Relaxed structures from a DFT study of an O vacancy near the interface of amorphous SiO2 on amorphous InGaZnO4 (model 2)

They can include metastable forms and reference structures, such as a clean host or a free molecule. Learned potentials proposed many of the starting structures, and made any amorphous part.

A reaction's end (Ga20H3In20NO149Si35Zn20), relaxed in r2SCAN:
248
Lattice="11 0 0 0 11 0 0 0 26.7144" pbc="T T T"
O 6.965 1.419 0.148
In 8.382 5.745 0.083
O 3.498 9.036 0.148
In 10.971 9.028 0.067
Zn 9.006 1.149 0.234
O 7.234 3.918 0.522
Zn 10.715 3.498 0.617
O 6.712 6.881 0.751
O 6.78 9.456 0.906
Zn 5.876 0.141 0.976
O 9.726 10.541 0.998
Ga 2.526 10.509 1.111
Zn 2.633 7.547 1.234
O 9.718 7.811 1.303
Zn 2.337 2.549 1.728
O 3.947 6.245 1.692
O 4.212 0.035 1.794
O 9.517 2.399 1.782
O 1.42 9.167 1.815
O 1 4.069 2.015
O 9.062 5.321 2.092
O 1.61 0.846 2.155
In 8.474 9.234 2.276
Zn 10.693 6.558 2.355
Zn 10.546 0.729 2.452
In 7.881 3.436 2.587
In 5.71 6.665 2.597
O 1.475 6.833 2.946
O 3.525 3.333 2.953
In 2.834 5.25 3.197
O 6.591 2.01 3.373
O 7.457 7.647 3.465
Ga 4.548 10.271 3.474
Ga 1.61 8.594 3.644
O 8.925 10.825 3.551
O 6.739 5.073 3.651
O 3.513 8.767 3.714
In 0.052 3.625 3.808
Ga 8.477 5.986 3.838
O 6.352 10.199 3.756
Zn 4.806 2.413 4.02
O 0.149 1.649 4.245
Zn 1.903 0.841 4.266
Ga 7.347 0.676 4.442
O 9.131 4.074 4.406
O 4.431 6.275 4.42
O 10.057 6.736 4.423
O 3.843 0.644 4.488
O 0.898 10.026 4.623
O 1.534 4.656 5.078
Zn 6.87 8.693 5.122
Zn 10.078 0.116 5.161
Ga 5.718 5.161 5.343
Ga 3.705 7.734 5.457
O 1.777 7.795 5.549
O 4.551 3.663 5.59
O 8.619 1.356 5.662
O 5.013 9.037 5.963
Ga 2.757 3.641 6.145
In 0.238 6.352 6.119
O 6.641 6.752 6.143
O 8.292 9.58 6.109
O 6.165 0.984 6.234
O 2.35 1.824 6.291
In 9.007 3.263 6.416
O 7.021 4.245 6.427
In 4.28 0.114 6.512
Ga 1.075 9.505 6.471
O 10.981 0.003 6.945
O 3.968 6.687 7.028
O 9.528 5.332 7.127
Zn 7.844 0.409 7.301
Zn 6.135 2.701 7.284
O 2.677 9.912 7.262
Ga 0.881 1.519 7.432
O 10.871 3.052 7.402
Ga 7.714 5.814 7.351
Zn 5.546 7.775 7.49
O 10.856 8.347 7.454
Ga 9.035 8.855 7.587
O 2.807 4.154 7.899
O 8.028 2.298 8.149
O 1.037 6.109 8.174
Ga 2.953 5.993 8.373
O 8.199 7.424 8.393
O 4.4 0.661 8.571
Zn 10.919 4.556 8.634
O 8.372 10.152 8.79
Zn 3.324 2.568 8.9
O 5.397 3.088 9.02
O 1.643 1.516 9.117
O 7.188 5.256 9.095
O 5.415 8.764 9.055
Ga 0.654 7.842 9.229
In 3.537 9.736 9.165
O 2.564 7.754 9.487
Ga 8.569 2.739 9.836
O 4.155 5.766 9.833
Ga 8.704 6.193 9.855
Ga 5.649 4.659 9.956
O 0.502 9.606 10.049
Zn 9.843 10.626 10.003
O 9.947 1.558 10.17
O 9.498 4.415 10.185
O 10.341 7.084 10.271
In 7.051 8.953 10.288
In 5.238 1.363 10.429
Ga 0.664 2.089 10.542
O 3.698 2.726 10.879
O 1.043 3.87 10.963
O 3.522 10.719 11.013
O 7.342 2.198 11.141
Ga 3.718 7.093 11.134
O 7.883 7.143 11.213
O 6.114 10.647 11.281
O 8.758 9.781 11.514
Ga 2.772 3.984 11.749
In 1.592 10.228 11.715
O 5.953 4.775 11.776
O 5.322 7.893 11.845
Zn 10.613 4.78 11.982
O 0.855 1.168 12.114
O 2.744 8.394 12.121
In 9.666 8.005 12.249
O 2.986 5.759 12.312
In 7.64 0.419 12.437
Zn 6.923 3.428 12.75
In 4.458 9.71 12.672
In 6.646 6.465 12.829
O 10.806 6.397 12.939
Zn 1.489 7.26 13.094
O 0.411 9.104 13.392
O 6.234 1.839 13.54
O 2.598 3.463 13.503
O 8.033 4.796 13.695
O 2.521 10.598 13.715
O 8.136 7.712 13.786
O 8.946 0.709 13.905
In 0.946 2.175 13.9
O 10.389 3.653 13.859
O 5.734 10.429 14.137
In 3.232 5.201 14.463
O 5.219 6.333 14.471
Si 1.252 10.001 14.5
Si 5.709 0.922 14.777
Si 9.127 4.205 14.785
O 0.195 0.173 14.936
O 2.399 7.103 14.864
Si 9.57 10.987 15.168
O 4.234 1.379 15.266
H 0.627 5.358 15.328
Si 8.299 8.077 15.349
O 9.092 9.473 15.416
O 8.314 3.007 15.523
O 1.732 2.285 15.761
Si 5.407 7.23 15.834
N 1.4 4.99 15.873
O 1.706 9.338 15.904
O 6.812 7.981 15.988
O 4.307 8.421 15.953
O 6.67 1.066 16.093
Si 3.268 2.288 16.15
H 1.189 4.029 16.138
Si 2.721 8.104 16.086
O 3.981 3.856 16.151
O 9.179 7.077 16.249
O 9.263 0.776 16.544
Si 8.029 1.81 16.563
H 1.474 5.558 16.712
Si 9.366 5.608 16.895
O 5.131 6.123 16.998
Si 4.669 4.645 17.441
O 2.507 7.498 17.566
O 3.239 1.857 17.7
O 8.11 5.061 17.793
O 5.878 3.764 17.973
O 8.013 2.399 18.068
O 10.499 5.9 18.07
O 0.786 0.668 18.389
Si 7.392 3.81 18.538
O 3.576 4.77 18.605
Si 2.051 1.663 18.775
O 1.399 3.08 19.217
Si 2.512 7.836 19.155
O 9.872 9.677 19.216
O 2.937 9.362 19.457
Si 10.862 10.953 19.532
Si 10.782 6.394 19.609
O 1.047 7.397 19.649
O 2.892 0.987 19.987
O 3.568 6.958 19.986
O 7.423 3.92 20.145
Si 3.751 5.37 20.114
O 9.927 1.042 20.306
O 9.623 7.305 20.32
O 0.088 5.03 20.454
Si 9.265 8.881 20.547
Si 2.539 10.512 20.54
Si 1.233 3.885 20.618
O 0.941 10.423 20.635
O 5.223 5.174 20.677
O 7.675 8.958 20.928
O 2.623 4.639 21
Si 6.479 4.447 21.362
Si 9.392 0.492 21.746
O 0.964 2.764 21.748
O 7.768 0.46 21.827
O 9.798 9.87 21.785
O 3.175 10.387 21.99
O 5.879 3.228 22.235
Si 7.232 9.943 22.179
O 7.275 5.501 22.262
O 5.639 9.826 22.287
O 10.031 1.412 22.907
Si 4.402 10.567 23.006
Si 0.435 2.194 23.157
O 4.868 1.077 23.327
O 9.571 4.953 23.387
O 8.818 7.377 23.368
Si 8.226 5.866 23.518
Si 5.302 2.602 23.592
O 7.826 9.693 23.678
O 1.368 1.179 24.028
O 3.946 3.332 24.165
O 0.423 3.437 24.173
O 0.908 5.967 24.275
Si 8.858 8.647 24.376
O 3.916 9.905 24.387
Si 10.742 4.853 24.474
O 6.448 2.781 24.739
O 3.172 7.349 24.796
O 10.29 9.167 24.838
O 7.525 5.623 24.923
Si 2.023 6.356 25.385
Si 3.981 8.639 25.38
O 5.556 8.269 25.469
Si 1.192 1.251 25.655
Si 3.454 3.506 25.697
O 8.143 8.169 25.782
O 2.746 4.946 25.89
O 10.205 4.865 26.028
O 10.774 1.821 26.191
O 2.366 2.352 26.238
O 1.518 10.794 26.268
Si 6.356 2.88 26.362
O 1.272 7.123 26.595
Si 6.726 8.223 26.551
O 4.751 3.163 26.652

A reaction's end (Ga20H3In20NO149Si35Zn20), relaxed in r2SCAN:
248
Lattice="11 0 0 0 11 0 0 0 26.7144" pbc="T T T"
O 6.968 1.46 0.113
In 8.325 5.794 0.076
In 10.997 9.035 0.118
Zn 9.003 1.175 0.218
O 3.524 9.087 0.167
O 7.22 3.95 0.515
Zn 10.678 3.564 0.603
O 6.625 6.91 0.744
O 6.766 9.504 0.94
Zn 5.901 0.22 1.017
O 9.719 10.565 0.979
Ga 2.536 10.553 1.102
Zn 2.675 7.589 1.258
O 9.736 7.844 1.358
Zn 2.32 2.57 1.694
O 3.927 6.226 1.679
O 4.218 0.079 1.793
O 9.516 2.428 1.78
O 1.445 9.202 1.818
O 0.985 4.094 2.003
O 1.601 0.87 2.148
O 9.03 5.337 2.071
In 8.464 9.235 2.279
Zn 10.536 0.735 2.43
Zn 10.677 6.537 2.363
In 7.854 3.432 2.566
In 5.676 6.65 2.602
O 3.499 3.32 2.946
O 1.46 6.838 2.929
In 2.793 5.235 3.167
O 6.566 1.968 3.309
O 7.433 7.624 3.447
Ga 4.547 10.242 3.436
O 8.907 10.826 3.526
O 6.714 5.045 3.62
Ga 1.608 8.582 3.629
O 3.523 8.731 3.683
O 6.344 10.169 3.744
In 0.018 3.591 3.767
Ga 8.452 5.974 3.82
Zn 4.782 2.368 3.976
Zn 1.894 0.824 4.243
O 0.128 1.625 4.234
Ga 7.324 0.66 4.417
O 9.107 4.06 4.377
O 4.401 6.229 4.403
O 10.031 6.719 4.414
O 3.84 0.599 4.466
O 0.894 10.004 4.601
O 1.507 4.622 5.047
Zn 10.058 0.075 5.128
Zn 6.858 8.664 5.097
Ga 5.696 5.107 5.305
Ga 3.691 7.691 5.436
O 1.769 7.757 5.521
O 8.61 1.334 5.621
O 4.538 3.608 5.563
O 5.011 8.978 5.95
Ga 2.733 3.586 6.084
In 0.218 6.306 6.09
O 6.627 6.698 6.09
O 8.291 9.543 6.069
O 6.161 0.925 6.182
O 2.332 1.769 6.219
In 9.016 3.23 6.385
O 7.011 4.191 6.37
Ga 1.058 9.453 6.437
In 4.286 0.032 6.469
O 10.947 10.936 6.909
O 3.957 6.637 7
O 9.525 5.284 7.096
Zn 6.131 2.643 7.211
O 2.667 9.845 7.221
Zn 7.853 0.358 7.256
Ga 7.708 5.757 7.283
Ga 0.868 1.449 7.354
O 10.877 2.99 7.368
O 10.842 8.281 7.406
Zn 5.556 7.699 7.461
Ga 9.025 8.798 7.543
O 2.764 4.068 7.849
O 8.019 2.238 8.08
O 1.054 6.066 8.133
Ga 2.946 5.904 8.315
O 8.167 7.37 8.333
O 4.43 0.534 8.535
Zn 0.045 4.445 8.642
Zn 3.336 2.458 8.807
O 8.357 10.088 8.75
O 5.362 2.996 8.936
O 1.676 1.372 9.007
O 7.165 5.192 9.024
O 5.399 8.649 9.045
In 3.53 9.644 9.118
Ga 0.652 7.768 9.179
O 2.563 7.701 9.529
Ga 8.591 2.64 9.755
Ga 5.612 4.583 9.831
O 4.119 5.683 9.761
Ga 8.712 6.1 9.756
O 0.51 9.517 9.987
Zn 9.846 10.52 9.962
O 9.96 1.456 10.085
O 9.49 4.32 10.075
O 10.32 7.006 10.172
In 7.057 8.857 10.238
In 5.228 1.221 10.389
Ga 0.696 1.945 10.425
O 1.082 3.77 10.697
O 3.667 2.553 10.794
O 7.322 2.026 11.001
O 3.528 10.545 11.006
Ga 3.713 7.03 11.089
O 7.895 7.04 11.135
O 6.103 10.506 11.291
O 8.761 9.657 11.46
Ga 2.766 3.884 11.577
O 5.788 4.676 11.667
In 1.599 10.053 11.682
Zn 10.629 4.608 11.793
O 5.328 7.762 11.836
O 0.891 1.018 11.976
O 2.979 5.649 12.193
In 9.691 7.863 12.187
O 2.76 8.248 12.264
In 7.662 0.319 12.355
Zn 6.739 3.25 12.509
O 10.848 6.222 12.748
In 6.718 6.289 12.699
In 4.468 9.579 12.695
Zn 1.502 7.008 13.146
O 8.016 4.503 13.242
O 10.336 3.23 13.318
O 2.624 3.362 13.349
O 0.34 8.975 13.265
O 6.082 1.703 13.362
O 2.376 10.575 13.722
In 1.033 1.964 13.774
O 8.247 7.425 13.787
O 8.862 0.489 13.905
Si 9.182 3.954 14.247
In 3.514 5.013 14.199
O 5.538 10.391 14.24
O 5.382 6.06 14.386
Si 1.146 9.822 14.433
Si 5.571 0.937 14.71
H 9.792 5.081 14.923
O 2.258 6.472 15.026
O 0.128 10.973 14.99
O 4.126 1.492 15.237
Si 9.496 10.8 15.183
O 8.512 2.983 15.366
Si 8.351 7.837 15.351
O 9.1 9.261 15.431
O 4.197 8.128 15.536
O 1.597 2.449 15.641
Si 5.429 7.078 15.687
O 1.599 8.904 15.671
O 6.604 1.233 15.935
O 6.803 7.867 15.867
Si 2.665 7.741 15.976
Si 3.111 2.381 16.105
O 3.822 3.945 16.138
H 0.087 4.577 16.342
O 9.178 6.848 16.311
Si 8.032 1.835 16.407
O 9.12 0.645 16.5
O 5.128 6.101 16.937
N 10.825 4.911 17.252
Si 4.611 4.662 17.427
Si 9.448 5.838 17.548
O 2.689 7.551 17.564
O 3.066 1.975 17.656
O 8.051 5.045 17.827
O 7.986 2.41 17.917
O 5.813 3.732 17.896
H 0.211 4.318 17.971
O 0.69 0.867 18.52
Si 7.331 3.766 18.481
O 3.6 4.859 18.647
Si 1.996 1.824 18.845
O 9.716 6.645 18.924
Si 2.588 7.954 19.123
O 1.41 3.256 19.341
O 2.924 9.509 19.409
O 9.889 9.834 19.53
O 1.12 7.532 19.59
Si 10.84 0.155 19.721
O 2.918 1.124 19.981
O 3.64 7.103 19.994
O 7.346 3.792 20.101
Si 3.833 5.514 20.123
Si 10.815 6.747 20.089
O 9.904 1.269 20.469
Si 2.577 10.639 20.529
O 0.202 5.252 20.625
O 5.325 5.315 20.634
Si 1.324 4.083 20.742
O 0.989 10.624 20.747
Si 9.456 9.159 20.983
O 2.742 4.798 21.072
O 10.143 7.721 21.192
O 7.848 9.133 21.232
Si 6.498 4.456 21.32
Si 9.356 0.82 21.942
O 1.046 2.956 21.861
O 3.282 10.432 21.933
O 7.74 0.666 22.061
O 9.895 10.272 22.122
O 5.791 3.314 22.217
O 7.389 5.443 22.209
Si 7.292 10.116 22.422
O 5.712 9.9 22.467
O 9.959 1.837 23.032
Si 4.407 10.639 23.046
O 4.814 1.164 23.349
Si 0.46 2.415 23.254
O 9.637 5.099 23.428
O 8.635 7.46 23.441
Si 8.213 5.893 23.528
Si 5.259 2.686 23.587
O 7.885 9.858 23.919
O 1.325 1.283 24.042
O 3.912 3.417 24.174
O 0.536 3.62 24.307
O 0.936 6.128 24.298
O 3.846 9.985 24.403
Si 10.782 5.016 24.537
Si 8.842 8.67 24.492
O 6.425 2.842 24.716
O 3.233 7.402 24.82
O 7.49 5.58 24.908
O 10.323 9.066 24.897
Si 2.066 6.44 25.412
Si 3.996 8.721 25.388
O 5.585 8.405 25.45
Si 1.181 1.307 25.672
Si 3.44 3.569 25.711
O 2.744 5.01 25.916
O 8.146 8.145 25.89
O 10.21 5.008 26.075
O 10.761 1.88 26.196
O 2.359 2.406 26.256
Si 6.347 2.922 26.338
O 1.521 10.848 26.265
O 4.745 3.203 26.647
O 1.317 7.19 26.627
Si 6.694 8.276 26.589

A reaction's end (Ga20H3In20NO149Si35Zn20), relaxed in HSE06:
248
Lattice="11 0 0 0 11 0 0 0 26.7144" pbc="T T T"
In 8.327 5.651 0.045
O 6.93 1.374 0.12
O 3.507 9.05 0.12
In 10.976 9.037 0.075
Zn 8.989 1.136 0.205
O 7.208 3.865 0.517
Zn 10.692 3.491 0.619
O 6.729 6.845 0.744
Zn 5.854 0.067 0.923
O 6.799 9.411 0.912
O 9.729 10.549 0.988
Ga 2.528 10.526 1.105
Zn 2.656 7.563 1.22
O 9.773 7.861 1.357
O 9.474 2.384 1.743
Zn 2.316 2.587 1.731
O 3.976 6.278 1.718
O 4.215 0.014 1.797
O 1.448 9.175 1.809
O 0.956 4.077 2.026
O 1.621 0.866 2.146
O 9.039 5.322 2.055
Zn 10.719 6.534 2.328
In 8.501 9.241 2.276
Zn 10.54 0.757 2.431
In 7.89 3.43 2.595
In 5.741 6.67 2.601
O 1.5 6.842 2.944
O 3.5 3.367 2.966
In 2.869 5.289 3.218
O 6.594 2.04 3.404
O 7.468 7.654 3.462
Ga 4.546 10.289 3.488
O 8.918 10.829 3.546
Ga 1.623 8.603 3.639
O 6.755 5.087 3.655
O 3.515 8.789 3.741
In 0.084 3.647 3.849
Ga 8.493 5.99 3.804
O 6.343 10.214 3.778
Zn 4.793 2.436 4.024
O 0.151 1.667 4.221
Zn 1.899 0.84 4.256
Ga 7.348 0.684 4.435
O 9.144 4.062 4.38
O 4.448 6.3 4.429
O 10.079 6.696 4.404
O 3.843 0.658 4.505
O 0.904 10.029 4.618
O 1.544 4.68 5.09
Zn 6.873 8.704 5.126
Zn 10.084 0.139 5.151
Ga 5.734 5.176 5.343
O 1.774 7.811 5.55
Ga 3.708 7.754 5.467
O 4.551 3.701 5.583
O 8.61 1.359 5.659
O 5.017 9.049 5.98
In 0.245 6.376 6.112
O 8.293 9.583 6.122
Ga 2.769 3.669 6.156
O 6.633 6.75 6.159
O 6.159 0.994 6.263
O 2.346 1.863 6.293
In 8.993 3.266 6.395
O 7.03 4.248 6.429
In 4.29 0.118 6.525
Ga 1.086 9.525 6.469
O 0.003 0.026 6.927
O 3.947 6.72 7.042
O 9.527 5.343 7.092
Zn 7.845 0.409 7.3
Zn 6.153 2.71 7.309
O 2.686 9.925 7.269
Ga 0.881 1.549 7.424
O 10.85 3.063 7.372
Ga 7.72 5.817 7.35
Zn 5.538 7.781 7.502
O 10.863 8.374 7.459
Ga 9.039 8.859 7.593
O 2.818 4.182 7.906
O 8.042 2.307 8.154
O 1.023 6.123 8.165
Ga 2.94 6.019 8.384
O 8.212 7.419 8.379
O 4.389 0.665 8.586
Zn 10.874 4.581 8.587
O 8.374 10.146 8.798
Zn 3.313 2.594 8.918
O 5.4 3.098 9.041
O 1.62 1.565 9.115
O 7.175 5.28 9.092
O 5.419 8.775 9.07
Ga 0.642 7.859 9.235
In 3.543 9.733 9.169
O 2.546 7.763 9.494
Ga 8.573 2.744 9.842
O 4.15 5.786 9.843
Ga 8.686 6.214 9.858
Ga 5.644 4.679 9.962
Zn 9.832 10.631 10.024
O 0.492 9.615 10.072
O 9.943 1.565 10.197
O 9.49 4.431 10.168
O 10.318 7.11 10.267
In 7.044 8.983 10.296
In 5.232 1.372 10.425
Ga 0.658 2.088 10.564
O 3.708 2.732 10.893
O 1.039 3.851 11.021
O 3.505 10.694 11.015
O 7.347 2.204 11.147
Ga 3.704 7.086 11.161
O 7.859 7.168 11.211
O 6.106 10.671 11.28
O 8.734 9.787 11.528
In 1.585 10.219 11.729
Ga 2.768 3.968 11.779
O 5.971 4.793 11.777
O 5.298 7.896 11.872
Zn 10.608 4.784 11.991
O 0.864 1.163 12.132
O 2.727 8.385 12.132
In 9.641 8.01 12.248
O 2.989 5.742 12.331
In 7.626 0.434 12.441
In 4.438 9.709 12.671
Zn 6.919 3.434 12.759
In 6.628 6.478 12.833
O 10.787 6.416 12.917
Zn 1.47 7.27 13.121
O 0.4 9.106 13.397
O 6.236 1.835 13.547
O 2.607 3.457 13.531
O 8.032 4.769 13.731
O 2.505 10.587 13.722
O 8.125 7.688 13.793
O 8.914 0.658 13.926
In 0.952 2.176 13.911
O 10.394 3.643 13.878
O 5.696 10.434 14.128
In 3.227 5.199 14.477
O 5.215 6.323 14.482
Si 1.238 9.996 14.507
Si 5.697 0.919 14.774
Si 9.129 4.177 14.805
O 0.179 0.162 14.947
O 2.393 7.091 14.876
Si 9.558 10.95 15.181
O 4.231 1.392 15.264
H 0.617 5.317 15.33
Si 8.289 8.05 15.355
O 9.11 9.428 15.418
O 8.347 2.967 15.549
O 1.732 2.282 15.768
Si 5.402 7.222 15.841
N 1.399 4.975 15.876
O 1.699 9.326 15.903
O 6.8 7.984 15.986
O 4.301 8.409 15.958
O 6.656 1.05 16.089
H 1.214 4.01 16.143
Si 2.717 8.097 16.09
Si 3.267 2.29 16.156
O 3.973 3.858 16.164
O 9.143 7.038 16.258
O 9.235 0.717 16.562
Si 8.02 1.771 16.572
H 1.459 5.548 16.71
Si 9.364 5.578 16.901
O 5.137 6.115 17.004
Si 4.674 4.64 17.448
O 2.508 7.492 17.568
O 3.243 1.848 17.7
O 8.131 5.011 17.81
O 5.883 3.755 17.964
O 7.989 2.353 18.078
O 10.5 5.893 18.064
O 0.8 0.663 18.395
Si 7.39 3.772 18.54
O 3.592 4.767 18.617
Si 2.065 1.653 18.781
O 1.419 3.067 19.228
Si 2.517 7.826 19.154
O 9.891 9.672 19.209
O 2.942 9.35 19.451
Si 10.878 10.944 19.533
Si 10.789 6.385 19.599
O 1.055 7.383 19.643
O 2.909 0.969 19.983
O 3.573 6.954 19.989
O 7.409 3.886 20.144
Si 3.758 5.369 20.121
O 9.94 1.031 20.3
O 9.637 7.303 20.308
O 0.098 5.022 20.441
Si 9.281 8.877 20.534
Si 2.552 10.498 20.533
Si 1.243 3.883 20.619
O 0.956 10.417 20.634
O 5.226 5.174 20.685
O 7.694 8.953 20.913
O 2.627 4.642 21.003
Si 6.48 4.436 21.357
Si 9.406 0.483 21.737
O 7.786 0.448 21.822
O 0.968 2.772 21.752
O 9.81 9.864 21.772
O 3.196 10.36 21.976
O 5.878 3.227 22.237
O 7.292 5.491 22.235
Si 7.258 9.931 22.169
O 5.666 9.82 22.27
O 10.039 1.406 22.894
Si 4.425 10.551 22.984
Si 0.434 2.195 23.154
O 4.868 1.066 23.301
O 9.575 4.951 23.382
O 8.822 7.364 23.364
Si 8.228 5.856 23.498
Si 5.295 2.587 23.58
O 7.848 9.677 23.667
O 1.365 1.184 24.026
O 3.94 3.313 24.151
O 0.412 3.434 24.17
O 0.91 5.957 24.28
Si 8.868 8.627 24.376
O 3.957 9.886 24.366
Si 10.739 4.85 24.472
O 6.433 2.756 24.732
O 3.179 7.347 24.779
O 7.503 5.603 24.886
O 10.293 9.142 24.85
Si 2.035 6.355 25.375
Si 3.997 8.628 25.365
O 5.564 8.242 25.483
Si 1.187 1.262 25.649
Si 3.449 3.501 25.678
O 8.152 8.142 25.776
O 2.771 4.951 25.871
O 10.186 4.861 26.017
O 10.768 1.821 26.179
O 2.349 2.371 26.227
O 1.523 10.811 26.266
Si 6.33 2.834 26.352
O 4.734 3.139 26.636
O 1.295 7.12 26.588
Si 6.744 8.186 26.55

A reaction's end (Ga20H3In20NO149Si35Zn20), relaxed in HSE06:
248
Lattice="11 0 0 0 11 0 0 0 26.7144" pbc="T T T"
In 8.283 5.716 0.04
O 6.931 1.427 0.097
In 10.998 9.049 0.12
O 3.536 9.096 0.142
Zn 8.989 1.171 0.194
O 7.199 3.908 0.518
Zn 10.666 3.562 0.611
O 6.638 6.871 0.736
Zn 5.871 0.136 0.935
O 6.786 9.457 0.932
O 9.723 10.577 0.967
Ga 2.539 10.566 1.1
Zn 2.693 7.603 1.243
O 9.785 7.898 1.405
O 9.478 2.42 1.74
Zn 2.307 2.601 1.708
O 3.955 6.257 1.705
O 4.224 0.06 1.793
O 1.471 9.211 1.811
O 0.957 4.106 2.018
O 9.02 5.349 2.039
O 1.62 0.885 2.145
Zn 10.704 6.535 2.341
In 8.486 9.254 2.275
Zn 10.536 0.769 2.41
In 7.873 3.436 2.578
In 5.708 6.656 2.607
O 1.488 6.853 2.929
O 3.472 3.347 2.98
In 2.827 5.274 3.183
O 6.585 2.016 3.36
O 7.448 7.637 3.439
Ga 4.559 10.262 3.449
O 8.911 10.837 3.52
O 6.741 5.067 3.626
Ga 1.633 8.599 3.624
O 3.538 8.754 3.703
In 0.062 3.623 3.814
Ga 8.477 5.991 3.789
O 6.353 10.191 3.754
Zn 4.784 2.391 3.986
Zn 1.905 0.84 4.244
O 0.132 1.649 4.202
Ga 7.341 0.676 4.415
O 9.134 4.065 4.358
O 4.427 6.252 4.414
O 10.059 6.696 4.402
O 3.862 0.609 4.492
O 0.92 10.015 4.599
Zn 10.078 0.098 5.112
O 1.527 4.664 5.056
Zn 6.88 8.68 5.094
Ga 5.729 5.13 5.307
Ga 3.706 7.71 5.443
O 1.784 7.78 5.521
O 8.624 1.349 5.619
O 4.564 3.646 5.564
O 5.034 8.987 5.954
Ga 2.761 3.623 6.075
In 0.24 6.346 6.09
O 6.637 6.709 6.11
O 8.319 9.547 6.068
O 6.182 0.933 6.207
O 2.316 1.825 6.171
In 9.015 3.25 6.365
O 7.039 4.211 6.377
Ga 1.092 9.485 6.438
In 4.334 0.018 6.484
O 10.986 10.97 6.889
O 3.95 6.68 7.021
O 9.541 5.321 7.087
Zn 6.159 2.66 7.226
O 2.701 9.858 7.233
Zn 7.887 0.378 7.253
Ga 0.878 1.502 7.32
O 10.869 3.029 7.338
Ga 7.727 5.778 7.293
O 10.876 8.314 7.411
Zn 5.557 7.716 7.472
Ga 9.06 8.809 7.533
O 2.796 4.094 7.836
O 8.039 2.268 8.075
O 1.071 6.099 8.141
Ga 2.957 5.912 8.326
O 8.185 7.4 8.339
O 4.44 0.544 8.55
Zn 0 4.498 8.606
O 8.41 10.104 8.738
Zn 3.357 2.492 8.815
O 1.686 1.437 8.966
O 5.39 3.007 8.955
O 7.16 5.24 9.027
O 5.43 8.688 9.05
In 3.55 9.657 9.135
Ga 0.672 7.793 9.198
O 2.584 7.722 9.572
Ga 8.603 2.661 9.75
Ga 5.619 4.602 9.838
O 4.107 5.678 9.785
Ga 8.712 6.13 9.773
O 9.974 1.483 10.044
O 0.57 9.538 10.007
Zn 9.908 10.539 9.952
O 9.486 4.349 10.071
O 10.311 7.055 10.166
In 7.127 8.889 10.178
In 5.229 1.229 10.403
Ga 0.704 1.983 10.385
O 1.091 3.792 10.706
O 3.692 2.584 10.8
O 7.351 2.03 11.004
O 3.555 10.556 11.025
Ga 3.686 7.036 11.116
O 7.89 7.074 11.143
O 6.149 10.507 11.263
O 8.8 9.678 11.435
Ga 2.768 3.907 11.579
O 5.834 4.679 11.666
In 1.626 10.082 11.727
Zn 10.64 4.592 11.83
O 5.314 7.721 11.839
O 0.883 1.032 11.906
O 2.961 5.67 12.212
In 9.681 7.875 12.197
In 7.712 0.337 12.31
O 2.778 8.307 12.326
Zn 6.74 3.24 12.532
In 4.57 9.551 12.62
O 10.846 6.246 12.727
In 6.718 6.282 12.706
Zn 1.479 7.062 13.19
O 6.057 1.664 13.32
O 10.336 3.146 13.284
O 2.632 3.38 13.343
O 8.024 4.462 13.297
O 0.324 8.982 13.29
In 1.117 1.901 13.735
O 8.228 7.413 13.787
O 2.17 10.774 13.775
O 8.682 0.29 14.005
Si 9.21 3.862 14.249
In 3.473 5.029 14.22
O 5.418 10.389 14.252
O 5.356 6.042 14.39
Si 1.048 9.867 14.48
Si 5.515 0.938 14.678
H 9.876 4.956 14.929
O 2.245 6.501 15.035
O 10.989 10.919 15.104
O 4.083 1.533 15.191
Si 9.382 10.686 15.283
O 8.554 2.874 15.362
Si 8.337 7.738 15.372
O 1.565 2.455 15.614
O 4.206 8.112 15.573
O 9.107 9.13 15.555
Si 5.412 7.04 15.702
O 1.638 8.947 15.654
O 6.521 1.264 15.914
O 6.797 7.798 15.888
Si 2.666 7.765 15.983
Si 3.072 2.387 16.092
O 3.776 3.949 16.151
O 9.14 6.673 16.259
Si 7.968 1.785 16.413
H 10.966 4.287 16.415
O 8.96 0.527 16.582
O 5.104 6.069 16.948
N 10.762 4.749 17.282
Si 4.576 4.64 17.44
Si 9.433 5.742 17.547
O 3.036 1.957 17.634
O 2.649 7.559 17.568
O 7.93 2.389 17.909
O 5.772 3.708 17.907
O 8.018 5.022 17.901
H 0.18 4.25 18.05
O 0.682 0.861 18.522
Si 7.284 3.73 18.499
O 3.58 4.851 18.667
Si 1.99 1.811 18.841
O 9.776 6.632 18.85
Si 2.59 7.951 19.128
O 1.418 3.24 19.352
O 2.932 9.502 19.409
O 9.893 9.825 19.515
O 1.137 7.527 19.631
Si 10.84 0.143 19.718
O 2.923 1.11 19.965
O 3.655 7.101 19.982
O 7.295 3.733 20.116
Si 3.824 5.514 20.133
Si 10.818 6.732 20.061
O 9.903 1.249 20.468
Si 2.58 10.632 20.52
O 0.192 5.238 20.603
Si 1.32 4.079 20.743
O 5.309 5.306 20.652
O 0.993 10.617 20.738
Si 9.445 9.144 20.955
O 2.724 4.813 21.08
O 10.102 7.692 21.146
O 7.84 9.127 21.208
Si 6.477 4.436 21.327
Si 9.365 0.795 21.937
O 1.042 2.961 21.865
O 3.284 10.432 21.924
O 7.754 0.648 22.068
O 9.893 10.243 22.102
O 5.771 3.31 22.235
O 7.394 5.421 22.188
O 5.719 9.903 22.445
Si 7.301 10.1 22.411
O 9.973 1.806 23.027
Si 4.415 10.629 23.03
Si 0.461 2.408 23.253
O 4.806 1.151 23.352
O 9.633 5.082 23.424
O 8.644 7.436 23.431
Si 8.21 5.874 23.507
Si 5.242 2.672 23.595
O 7.886 9.822 23.906
O 1.334 1.29 24.046
O 3.898 3.402 24.177
O 0.523 3.612 24.305
O 0.928 6.116 24.304
O 3.872 9.958 24.381
Si 10.773 5.007 24.535
Si 8.847 8.642 24.484
O 6.403 2.825 24.723
O 3.233 7.392 24.807
O 7.471 5.557 24.874
O 10.316 9.05 24.906
Si 2.065 6.438 25.405
Si 4.006 8.703 25.374
O 5.591 8.371 25.456
Si 1.181 1.318 25.672
Si 3.43 3.569 25.709
O 2.752 5.016 25.911
O 8.156 8.102 25.878
O 10.19 5 26.065
O 10.761 1.882 26.19
O 2.346 2.422 26.262
Si 6.32 2.889 26.343
O 1.529 10.864 26.265
O 4.726 3.195 26.649
O 1.329 7.194 26.619
Si 6.71 8.232 26.581
